Relaxed structures: F-43m ZnS(110) on Fm-3m NdN(100)

2 cells of ZnS(110) on 3 of NdN(100), with [1-10] along [011]; the film is strained by +1.6% and −4.2% in the plane and +0.5% along its normal. The learned potential PET-MAD placed the film on the substrate, for up to three pairs of terminations. DFT then relaxed up to 6 Å on each side of the interface, with the rest of the substrate held and the rest of the film rigid, and the same atoms of each slab alone.

The interface (27 N, 27 Nd, 20 S and 20 Zn atoms), relaxed in r2SCAN+rVV10:
94
Lattice="3.6376 0 0 0 10.913 0 0 0 56" pbc="T T F"
Nd 0.002 0.001 7.611
Nd 0.002 3.639 7.611
Nd 0.002 7.277 7.611
N 1.816 1.813 7.729
N 1.816 5.45 7.729
N 1.816 9.088 7.729
N 3.636 0.002 10.105
N 3.636 3.64 10.105
N 3.636 7.277 10.105
Nd 1.82 1.819 10.207
Nd 1.82 5.456 10.207
Nd 1.82 9.094 10.207
Nd 0 0 12.868
N 1.819 1.819 12.868
Nd 0 3.638 12.868
N 1.819 5.457 12.868
Nd 0 7.275 12.868
N 1.819 9.094 12.868
N 0 0 15.44
Nd 1.819 1.819 15.44
N 0 3.638 15.44
Nd 1.819 5.457 15.44
N 0 7.275 15.44
Nd 1.819 9.094 15.44
Nd 0 0 18.012
N 1.819 1.819 18.012
Nd 0 3.638 18.012
N 1.819 5.457 18.012
Nd 0 7.275 18.012
N 1.819 9.094 18.012
N 0 0 20.584
Nd 1.819 1.819 20.584
N 0 3.638 20.584
Nd 1.819 5.457 20.584
N 0 7.275 20.584
Nd 1.819 9.094 20.584
Nd 0 0 23.157
N 1.819 1.819 23.157
Nd 0 3.638 23.157
N 1.819 5.457 23.157
Nd 0 7.275 23.157
N 1.819 9.094 23.157
Nd 1.819 1.81 25.71
N 0.001 3.643 25.73
Nd 1.819 5.443 25.707
N 0.001 7.3 25.791
Nd 1.819 9.092 25.811
N 0.001 10.88 25.823
N 1.818 1.842 28.055
N 1.818 5.436 28.125
Nd 0.001 3.597 28.23
Nd 0.001 0.119 28.33
Nd 0 7.123 28.306
N 1.818 9.186 28.417
Zn 1.819 8.914 30.407
S 3.637 2.209 30.939
S 0 7.672 31.08
Zn 1.818 3.357 31.538
S 1.818 10.354 32.652
Zn 3.637 0.794 32.871
S 1.819 5.02 33.005
Zn 0 6.448 32.964
Zn 1.819 9.182 34.677
S 0 2.189 34.754
Zn 1.819 3.6 34.849
S 0 7.759 34.84
Zn 0.001 0.92 36.69
S 1.819 4.967 36.689
Zn 0.001 6.377 36.69
S 1.819 10.424 36.689
S 0 2.239 38.596
Zn 1.819 3.648 38.597
S 0 7.695 38.596
Zn 1.819 9.105 38.597
Zn 0.001 0.92 40.504
S 1.819 4.967 40.504
Zn 0.001 6.377 40.504
S 1.819 10.424 40.504
S 0 2.239 42.411
Zn 1.819 3.648 42.412
S 0 7.695 42.411
Zn 1.819 9.105 42.412
Zn 0 0.909 44.286
S 1.819 4.948 44.34
Zn 0 6.366 44.286
S 1.819 10.404 44.34
S 3.636 2.244 46.193
S 3.636 7.701 46.193
Zn 1.819 3.662 46.317
Zn 1.819 9.119 46.317
Zn 3.632 0.543 47.671
Zn 3.632 6 47.671
S 1.814 4.872 48.271
S 1.814 10.328 48.271

The strained slab of F-43m ZnS(110) alone (20 S and 20 Zn atoms), relaxed in r2SCAN+rVV10:
40
Lattice="3.6376 0 0 0 10.913 0 0 0 30.72" pbc="T T F"
S 3.634 2.112 6.638
S 3.634 7.566 6.64
Zn 1.814 3.237 7.238
Zn 1.814 8.693 7.24
Zn 0.002 0.902 8.593
Zn 0.002 6.357 8.594
S 1.819 4.938 8.719
S 1.819 10.396 8.72
S 0.002 2.186 10.572
Zn 1.821 3.603 10.624
S 0.001 7.643 10.572
Zn 1.821 9.06 10.624
Zn 0.003 0.89 12.501
S 1.821 4.938 12.5
Zn 0.003 6.347 12.501
S 1.821 10.394 12.5
S 0.002 2.209 14.407
Zn 1.822 3.619 14.408
S 0.002 7.666 14.407
Zn 1.822 9.075 14.408
Zn 0.003 0.89 16.315
S 1.821 4.938 16.315
Zn 0.003 6.347 16.315
S 1.821 10.394 16.315
S 0.002 2.209 18.222
Zn 1.822 3.619 18.223
S 0.002 7.666 18.222
Zn 1.822 9.075 18.223
Zn 0.002 0.88 20.097
Zn 0.002 6.336 20.097
S 1.821 4.918 20.151
S 1.821 10.374 20.151
S 0.001 2.215 22.004
S 0.001 7.671 22.004
Zn 1.821 3.633 22.128
Zn 1.821 9.089 22.128
Zn 3.634 0.513 23.482
Zn 3.634 5.97 23.482
S 1.816 4.842 24.082
S 1.816 10.299 24.082
